Relaxed structures: P-4m2 Si3Ge(112) [diamond structure (110)] on Pna21 ZnGeN2(010)

2 cells of Si3Ge(112) on 3 of ZnGeN2(010), with [1-10] along [100]; the film is strained by +0.2% and −0.6% in the plane and +0.2% along its normal. The learned potential PET-MAD placed the film on the substrate, for up to three pairs of terminations. DFT then relaxed up to 6 Å on each side of the interface, with the rest of the substrate held and the rest of the film rigid, and the same atoms of each slab alone.

The interface (Ge60H8N72Si72Zn36), relaxed in r2SCAN+rVV10:
248
Lattice="0 5.4392 0 -15.5458 0 0 0 0 56" pbc="T T F"
N -12.382 2.27 6.973
N -7.2 2.27 6.973
N -2.019 2.27 6.973
N -14.796 0.405 7.255
N -9.614 0.405 7.255
N -4.432 0.405 7.255
Zn -10.514 2.155 7.279
Zn -5.332 2.155 7.279
Zn -0.15 2.155 7.279
Ge -13.048 0.713 7.419
Ge -7.866 0.713 7.419
Ge -2.684 0.713 7.419
N -12.213 5.062 8.627
N -7.031 5.062 8.627
N -1.85 5.062 8.627
Zn -12.967 3.211 8.669
Zn -7.785 3.211 8.669
Zn -2.603 3.211 8.669
Ge -15.534 5.018 8.724
Ge -10.352 5.018 8.724
Ge -5.17 5.018 8.724
N -14.993 3.254 8.829
N -9.811 3.254 8.829
N -4.629 3.254 8.829
N -14.993 0.531 10.249
N -9.811 0.531 10.249
N -4.629 0.531 10.249
Ge -10.372 2.307 10.348
Ge -5.19 2.307 10.348
Ge -0.008 2.307 10.348
Zn -12.957 0.462 10.388
Zn -7.775 0.462 10.388
Zn -2.593 0.462 10.388
N -12.232 2.367 10.426
N -7.05 2.367 10.426
N -1.868 2.367 10.426
N -14.815 3.08 11.852
Ge -12.955 3.138 11.948
N -9.633 3.08 11.852
Ge -7.773 3.138 11.948
N -4.451 3.08 11.852
Ge -2.591 3.138 11.948
Zn -15.542 4.986 11.94
Zn -10.36 4.986 11.94
Zn -5.178 4.986 11.94
N -12.394 4.909 12.044
N -7.212 4.909 12.044
N -2.03 4.909 12.044
Ge -12.955 0.418 13.549
Ge -7.773 0.418 13.549
Ge -2.591 0.418 13.549
N -12.394 2.189 13.453
N -7.212 2.189 13.453
N -2.03 2.189 13.453
N -14.815 0.36 13.644
N -9.633 0.36 13.644
N -4.451 0.36 13.644
Zn -15.542 2.267 13.556
Zn -10.36 2.267 13.556
Zn -5.178 2.267 13.556
N -12.224 5.079 15.062
N -7.042 5.079 15.062
N -1.86 5.079 15.062
Zn -12.951 3.172 15.15
Zn -7.769 3.172 15.15
Zn -2.587 3.172 15.15
Ge -10.364 5.021 15.157
Ge -5.182 5.021 15.157
Ge 0 5.021 15.157
N -14.985 3.25 15.254
N -9.803 3.25 15.254
N -4.621 3.25 15.254
N -14.985 0.53 16.663
N -9.803 0.53 16.663
N -4.621 0.53 16.663
Zn -12.951 0.453 16.766
Zn -7.769 0.453 16.766
Zn -2.587 0.453 16.766
Ge -10.364 2.301 16.759
Ge -5.182 2.301 16.759
Ge 0 2.301 16.759
N -12.224 2.36 16.854
N -7.042 2.36 16.854
N -1.86 2.36 16.854
N -14.815 3.08 18.272
N -9.633 3.08 18.272
N -4.451 3.08 18.272
Ge -12.955 3.138 18.367
Ge -7.773 3.138 18.367
Ge -2.591 3.138 18.367
Zn -15.542 4.986 18.36
Zn -10.36 4.986 18.36
Zn -5.178 4.986 18.36
N -12.394 4.909 18.464
N -7.212 4.909 18.464
N -2.03 4.909 18.464
N -12.394 2.189 19.872
N -7.212 2.189 19.872
N -2.03 2.189 19.872
Zn -0.001 2.265 19.942
N -14.812 0.376 20.03
Ge -12.958 0.419 19.973
Ge -7.773 0.419 19.956
Ge -2.585 0.422 19.967
Zn -10.367 2.253 19.978
Zn -5.176 2.255 19.97
N -9.634 0.344 20.068
N -4.447 0.354 20.057
Ge -15.535 5.041 21.543
Ge -5.18 4.996 21.547
N -12.237 5.09 21.511
N -7.033 5.074 21.451
N -1.858 5.097 21.487
Zn -12.971 3.171 21.592
Zn -7.773 3.185 21.581
Zn -2.57 3.191 21.566
N -15.003 3.268 21.575
Ge -10.385 4.987 21.558
N -9.806 3.221 21.729
N -4.601 3.235 21.692
N -14.991 0.583 23.02
N -9.763 0.488 23.051
Zn -7.733 0.516 23.11
N -4.617 0.494 23.055
Ge -15.544 2.358 23.118
Zn -2.573 0.48 23.191
Ge -10.388 2.233 23.206
Ge -5.187 2.256 23.16
Zn -12.969 0.478 23.283
N -12.227 2.376 23.322
N -7.021 2.407 23.256
N -1.877 2.393 23.269
N -14.824 3.302 24.462
Zn -10.183 4.765 24.589
Zn -5.155 4.858 24.661
Zn -0.061 5.053 24.719
N -9.564 2.871 24.807
N -4.49 2.913 24.811
Ge -13.033 3.232 24.815
N -7.195 4.998 24.789
Ge -7.548 3.121 24.949
Ge -2.514 3.097 24.872
N -12.164 4.923 24.954
N -2.364 4.946 24.977
Si -7.367 0.587 26.2
Si -9.548 1.715 26.234
Ge -5.108 1.679 26.332
Si -11.624 0.319 26.432
Si -3.03 0.265 26.439
Si -15.155 0.755 26.621
Ge -13.178 1.97 26.82
Si -1.545 1.992 26.763
Ge -7.351 4.514 28.179
Si -9.361 3.095 28.253
Si -5.348 3.118 28.329
Si -11.215 4.55 28.415
Si -3.491 4.548 28.439
Ge -15.157 4.697 28.478
Si -1.553 3.319 28.611
Si -13.189 3.35 28.657
Si -7.34 0.391 30.276
Si -11.218 0.499 30.331
Si -3.531 0.504 30.341
Ge -9.258 1.845 30.317
Si -5.456 1.832 30.322
Si -15.11 0.527 30.445
Si -13.171 1.837 30.418
Ge -1.54 1.827 30.428
Si -13.217 3.193 32.289
Si -9.275 3.22 32.319
Si -5.445 3.193 32.289
Si -1.502 3.22 32.319
Si -15.127 4.572 32.297
Ge -11.255 4.559 32.311
Si -7.354 4.572 32.297
Ge -3.482 4.559 32.311
Si -15.152 0.473 34.232
Si -7.379 0.473 34.232
Si -9.288 1.853 34.24
Si -1.515 1.853 34.24
Si -11.209 0.5 34.262
Si -3.436 0.5 34.262
Ge -13.189 1.839 34.254
Ge -5.416 1.839 34.254
Si -13.143 3.22 36.205
Si -9.313 3.193 36.175
Si -5.37 3.22 36.205
Si -1.54 3.193 36.175
Ge -15.123 4.559 36.197
Si -11.222 4.572 36.182
Ge -7.35 4.559 36.197
Si -3.449 4.572 36.182
Si -15.077 0.5 38.147
Si -11.247 0.473 38.117
Si -7.304 0.5 38.147
Si -3.474 0.473 38.117
Ge -9.284 1.839 38.14
Ge -1.511 1.839 38.14
Si -13.156 1.853 38.125
Si -5.383 1.853 38.125
Si -13.181 3.193 40.06
Si -9.239 3.22 40.09
Si -5.408 3.193 40.06
Si -1.466 3.22 40.09
Si -15.09 4.572 40.068
Ge -11.218 4.559 40.082
Si -7.317 4.572 40.068
Ge -3.445 4.559 40.082
Si -15.115 0.473 42.003
Si -11.173 0.5 42.033
Si -7.342 0.473 42.003
Si -3.4 0.5 42.033
Ge -13.153 1.839 42.025
Ge -5.38 1.839 42.025
Si -9.252 1.853 42.011
Si -1.479 1.853 42.011
Si -9.291 3.204 43.935
Si -1.518 3.204 43.935
Si -11.202 4.575 43.948
Si -3.429 4.575 43.948
Si -13.121 3.218 43.975
Si -5.348 3.218 43.975
Ge -15.099 4.56 43.964
Ge -7.326 4.56 43.964
Si -15.073 0.503 45.911
Si -11.232 0.485 45.875
Si -7.3 0.503 45.911
Si -3.459 0.485 45.875
Si -13.149 1.848 45.881
Si -5.376 1.848 45.881
Ge -9.273 1.853 45.905
Ge -1.5 1.853 45.905
Si -13.178 3.196 47.8
Si -5.405 3.196 47.8
Si -9.246 3.251 47.834
Si -1.473 3.251 47.834
Si -15.082 4.562 47.804
Ge -11.229 4.553 47.817
Si -7.309 4.562 47.804
Ge -3.456 4.553 47.817
H -13.19 2.317 49.01
H -5.417 2.317 49.01
H -9.245 2.362 49.035
H -1.472 2.362 49.035
H -15.052 5.426 49.026
H -7.279 5.426 49.026
H -11.255 0.033 49.05
H -3.483 0.033 49.05

The strained slab of P-4m2 Si3Ge(112) [diamond structure (110)] alone (Ge24H8Si72), relaxed in r2SCAN+rVV10:
104
Lattice="0 5.4392 0 -15.5458 0 0 0 0 38.4" pbc="T T F"
Ge -13.186 2.12 7.756
Ge -5.413 2.119 7.757
Si -9.342 1.95 8.032
Si -1.567 1.95 8.032
Si -15.097 0.944 8.615
Si -11.32 0.89 8.647
Si -7.326 0.944 8.617
Si -3.546 0.891 8.648
Si -13.185 3.123 10.029
Si -5.413 3.123 10.03
Si -9.346 3.233 10
Si -1.572 3.233 10
Ge -15.121 4.542 10.077
Si -11.299 4.533 10.104
Ge -7.349 4.542 10.078
Si -3.526 4.533 10.104
Si -15.137 0.5 12.043
Si -11.286 0.497 12.015
Si -7.364 0.499 12.043
Si -3.513 0.497 12.016
Si -13.213 1.85 12.012
Si -5.44 1.849 12.013
Ge -9.323 1.88 11.998
Ge -1.55 1.88 11.998
Si -13.241 3.195 13.953
Si -9.299 3.222 13.982
Si -5.468 3.195 13.953
Si -1.526 3.222 13.982
Si -15.151 4.575 13.96
Ge -11.279 4.561 13.975
Si -7.378 4.575 13.96
Ge -3.506 4.561 13.975
Si -15.175 0.476 15.895
Si -11.233 0.503 15.925
Si -7.403 0.476 15.895
Si -3.46 0.503 15.925
Ge -13.213 1.842 15.918
Ge -5.44 1.842 15.918
Si -9.312 1.855 15.903
Si -1.539 1.855 15.903
Si -9.337 3.195 17.838
Si -1.564 3.195 17.838
Si -11.246 4.575 17.846
Si -3.473 4.575 17.846
Si -13.167 3.222 17.868
Si -5.394 3.222 17.868
Ge -15.147 4.561 17.86
Ge -7.374 4.561 17.86
Si -15.101 0.503 19.811
Si -11.271 0.476 19.781
Si -7.328 0.503 19.811
Si -3.498 0.476 19.781
Ge -9.308 1.842 19.803
Ge -1.535 1.842 19.803
Si -13.18 1.855 19.789
Si -5.407 1.855 19.789
Si -13.205 3.195 21.724
Si -5.432 3.195 21.724
Si -15.114 4.575 21.732
Ge -11.242 4.561 21.746
Si -7.341 4.575 21.732
Ge -3.469 4.561 21.746
Si -9.262 3.222 21.754
Si -1.489 3.222 21.754
Si -15.139 0.476 23.667
Si -11.196 0.503 23.696
Si -7.366 0.476 23.667
Si -3.424 0.503 23.696
Ge -13.176 1.842 23.689
Ge -5.404 1.842 23.689
Si -9.275 1.855 23.674
Si -1.503 1.855 23.674
Si -13.145 3.221 25.638
Si -9.315 3.206 25.599
Si -5.372 3.221 25.638
Si -1.542 3.206 25.599
Ge -15.123 4.562 25.627
Si -11.226 4.577 25.612
Ge -7.35 4.562 25.627
Si -3.453 4.577 25.612
Si -11.256 0.487 27.539
Si -3.483 0.487 27.539
Si -13.173 1.851 27.545
Si -5.4 1.851 27.545
Si -15.097 0.506 27.575
Si -7.324 0.506 27.575
Ge -9.296 1.855 27.568
Ge -1.523 1.855 27.568
Si -13.201 3.199 29.464
Si -5.429 3.199 29.464
Si -9.27 3.253 29.498
Si -1.497 3.253 29.498
Si -15.106 4.565 29.468
Ge -11.253 4.556 29.481
Si -7.333 4.565 29.468
Ge -3.48 4.556 29.481
H -11.279 0.035 30.714
H -3.506 0.035 30.714
H -13.214 2.32 30.673
H -5.441 2.32 30.673
H -9.268 2.365 30.698
H -1.496 2.365 30.698
H -15.076 5.429 30.69
H -7.303 5.429 30.69

The interface (Ge60H8N72Si72Zn36), relaxed in r2SCAN+rVV10:
248
Lattice="0 5.4392 0 -15.5458 0 0 0 0 56" pbc="T T F"
N -14.841 3.039 6.982
N -9.659 3.039 6.982
N -4.477 3.039 6.982
N -12.385 4.91 7.234
N -7.203 4.91 7.234
N -2.021 4.91 7.234
Zn -10.479 4.74 7.301
Zn -5.297 4.74 7.301
Zn -0.115 4.74 7.301
Ge -13.172 3.295 7.391
Ge -7.99 3.295 7.391
Ge -2.808 3.295 7.391
N -12.376 2.18 8.606
N -7.195 2.18 8.606
N -2.013 2.18 8.606
Ge -12.966 0.425 8.711
Ge -7.784 0.425 8.711
Ge -2.602 0.425 8.711
Zn -10.367 2.222 8.662
Zn -5.185 2.222 8.662
Zn -0.003 2.222 8.662
N -14.823 0.347 8.817
N -9.641 0.347 8.817
N -4.459 0.347 8.817
N -12.231 5.092 10.24
N -7.049 5.092 10.24
N -1.867 5.092 10.24
Ge -10.369 5.018 10.347
Ge -5.187 5.018 10.347
Ge -0.005 5.018 10.347
N -14.995 3.241 10.42
Zn -12.961 3.19 10.368
N -9.813 3.241 10.42
Zn -7.779 3.19 10.368
N -4.631 3.241 10.42
Zn -2.597 3.19 10.368
N -14.985 0.53 11.839
N -9.803 0.53 11.839
N -4.621 0.53 11.839
Zn -12.951 0.453 11.943
Zn -7.769 0.453 11.943
Zn -2.587 0.453 11.943
Ge -10.364 2.301 11.935
Ge -5.182 2.301 11.935
Ge 0 2.301 11.935
N -12.224 2.36 12.031
N -7.042 2.36 12.031
N -1.86 2.36 12.031
N -14.815 3.08 13.448
N -9.633 3.08 13.448
N -4.451 3.08 13.448
Ge -12.955 3.138 13.544
Ge -7.773 3.138 13.544
Ge -2.591 3.138 13.544
Zn -15.542 4.986 13.536
Zn -10.36 4.986 13.536
Zn -5.178 4.986 13.536
N -12.394 4.909 13.64
N -7.212 4.909 13.64
N -2.03 4.909 13.64
N -12.394 2.189 15.049
N -7.212 2.189 15.049
N -2.03 2.189 15.049
Ge -12.955 0.418 15.145
Ge -7.773 0.418 15.145
Ge -2.591 0.418 15.145
N -14.815 0.36 15.241
N -9.633 0.36 15.241
N -4.451 0.36 15.241
Zn -15.542 2.267 15.153
Zn -10.36 2.267 15.153
Zn -5.178 2.267 15.153
Zn -12.951 3.172 16.746
Zn -7.769 3.172 16.746
Zn -2.587 3.172 16.746
N -12.224 5.079 16.658
N -7.042 5.079 16.658
N -1.86 5.079 16.658
Ge -10.364 5.021 16.754
Ge -5.182 5.021 16.754
Ge 0 5.021 16.754
N -14.985 3.25 16.85
N -9.803 3.25 16.85
N -4.621 3.25 16.85
N -14.985 0.53 18.259
N -9.803 0.53 18.259
N -4.621 0.53 18.259
Zn -12.951 0.453 18.362
Zn -7.769 0.453 18.362
Zn -2.587 0.453 18.362
Ge -10.364 2.301 18.355
Ge -5.182 2.301 18.355
Ge 0 2.301 18.355
N -12.224 2.36 18.45
N -7.042 2.36 18.45
N -1.86 2.36 18.45
N -14.815 3.08 19.868
N -9.633 3.08 19.868
N -4.451 3.08 19.868
Zn -15.543 4.976 19.944
Ge -12.95 3.145 19.952
Ge -7.775 3.143 19.981
Ge -2.599 3.126 19.958
N -12.395 4.913 20.035
Zn -10.351 4.987 19.95
Zn -5.187 4.977 19.956
N -7.206 4.918 20.071
N -2.03 4.893 20.056
N -12.387 2.198 21.447
Ge -12.951 0.433 21.526
Ge -2.602 0.399 21.547
N -7.229 2.225 21.521
N -2.029 2.161 21.451
Zn -0.009 2.224 21.527
N -9.631 0.397 21.606
Ge -7.774 0.44 21.576
Zn -5.207 2.215 21.555
Zn -10.331 2.316 21.608
N -14.813 0.347 21.657
N -4.45 0.32 21.689
N -12.249 5.092 23.023
Zn -12.97 3.199 23.1
Zn -2.532 3.155 23.142
Ge -15.543 4.958 23.129
N -7.021 5.133 23.12
N -1.847 5.067 23.059
N -4.551 3.142 23.21
N -15.013 3.193 23.205
Ge -5.174 4.898 23.16
Ge -10.379 5.134 23.158
Zn -7.79 3.245 23.321
N -9.845 3.367 23.288
N -9.834 0.776 24.511
N -4.502 0.296 24.736
N -15.058 0.41 24.722
Zn -12.924 0.446 24.725
Zn -2.454 0.549 24.718
Zn -7.846 0.747 24.719
Ge -15.409 2.303 24.817
Ge -10.53 2.432 24.794
Ge -4.906 2.236 24.855
N -12.464 2.391 24.873
N -1.768 2.406 24.944
N -6.803 2.465 24.992
Si -13.511 3.034 26.185
Si -2.248 3.567 26.213
Si -4.47 4.722 26.248
Ge -0.069 4.868 26.386
Si -6.513 3.4 26.476
Si -12.077 4.88 26.664
Ge -8.216 4.926 26.72
Si -10.141 3.617 26.766
Si -4.234 0.766 28.207
Si -0.299 0.852 28.345
Ge -2.282 2.24 28.273
Si -13.905 2.145 28.379
Si -6.149 2.13 28.419
Si -12.06 0.758 28.551
Si -8.08 0.823 28.596
Ge -10.082 2.095 28.556
Si -13.991 3.516 30.307
Si -6.136 3.517 30.329
Si -2.265 3.511 30.33
Ge -4.194 4.925 30.285
Si -0.358 4.904 30.295
Si -10.039 3.526 30.423
Ge -12.017 4.824 30.448
Si -8.088 4.831 30.419
Si -11.97 0.812 32.313
Si -8.14 0.785 32.283
Si -4.197 0.812 32.313
Si -0.367 0.785 32.283
Ge -13.95 2.151 32.305
Si -10.049 2.164 32.291
Ge -6.177 2.151 32.305
Si -2.276 2.164 32.291
Si -10.074 3.504 34.226
Si -2.301 3.504 34.226
Si -11.983 4.884 34.234
Ge -8.111 4.87 34.248
Si -4.21 4.884 34.234
Ge -0.338 4.87 34.248
Si -13.904 3.532 34.256
Si -6.131 3.532 34.256
Si -12.008 0.785 36.169
Si -8.065 0.812 36.199
Si -4.235 0.785 36.169
Si -0.292 0.812 36.199
Si -13.917 2.164 36.176
Ge -10.045 2.151 36.191
Si -6.144 2.164 36.176
Ge -2.272 2.151 36.191
Si -13.942 3.504 38.111
Si -9.999 3.532 38.141
Si -6.169 3.504 38.111
Si -2.227 3.532 38.141
Ge -11.979 4.87 38.134
Si -8.078 4.884 38.119
Ge -4.207 4.87 38.134
Si -0.306 4.884 38.119
Si -11.934 0.812 40.084
Si -8.103 0.785 40.054
Si -4.161 0.812 40.084
Si -0.33 0.785 40.054
Ge -13.914 2.151 40.076
Si -10.013 2.164 40.062
Ge -6.141 2.151 40.076
Si -2.24 2.164 40.062
Si -13.868 3.532 42.027
Si -10.037 3.504 41.997
Si -6.095 3.532 42.027
Si -2.265 3.504 41.997
Si -11.947 4.884 42.005
Ge -8.075 4.87 42.019
Si -4.174 4.884 42.005
Ge -0.302 4.87 42.019
Si -11.986 0.796 43.929
Si -4.214 0.796 43.929
Si -13.897 2.167 43.942
Si -6.124 2.167 43.942
Si -8.044 0.81 43.969
Si -0.271 0.81 43.969
Ge -10.022 2.152 43.958
Ge -2.249 2.152 43.958
Si -13.927 3.516 45.869
Si -9.995 3.534 45.905
Si -6.154 3.516 45.869
Si -2.222 3.534 45.905
Ge -11.968 4.884 45.899
Si -8.071 4.879 45.875
Ge -4.195 4.884 45.899
Si -0.298 4.879 45.875
Si -11.941 0.843 47.828
Si -8.1 0.788 47.794
Si -4.168 0.843 47.828
Si -0.327 0.788 47.794
Ge -13.924 2.145 47.811
Ge -6.151 2.145 47.811
Si -10.005 2.155 47.798
Si -2.232 2.155 47.798
H -9.974 3.018 49.02
H -2.201 3.018 49.02
H -13.951 3.064 49.044
H -6.178 3.064 49.044
H -8.112 5.348 49.004
H -0.339 5.348 49.004
H -11.94 5.393 49.029
H -4.167 5.393 49.029
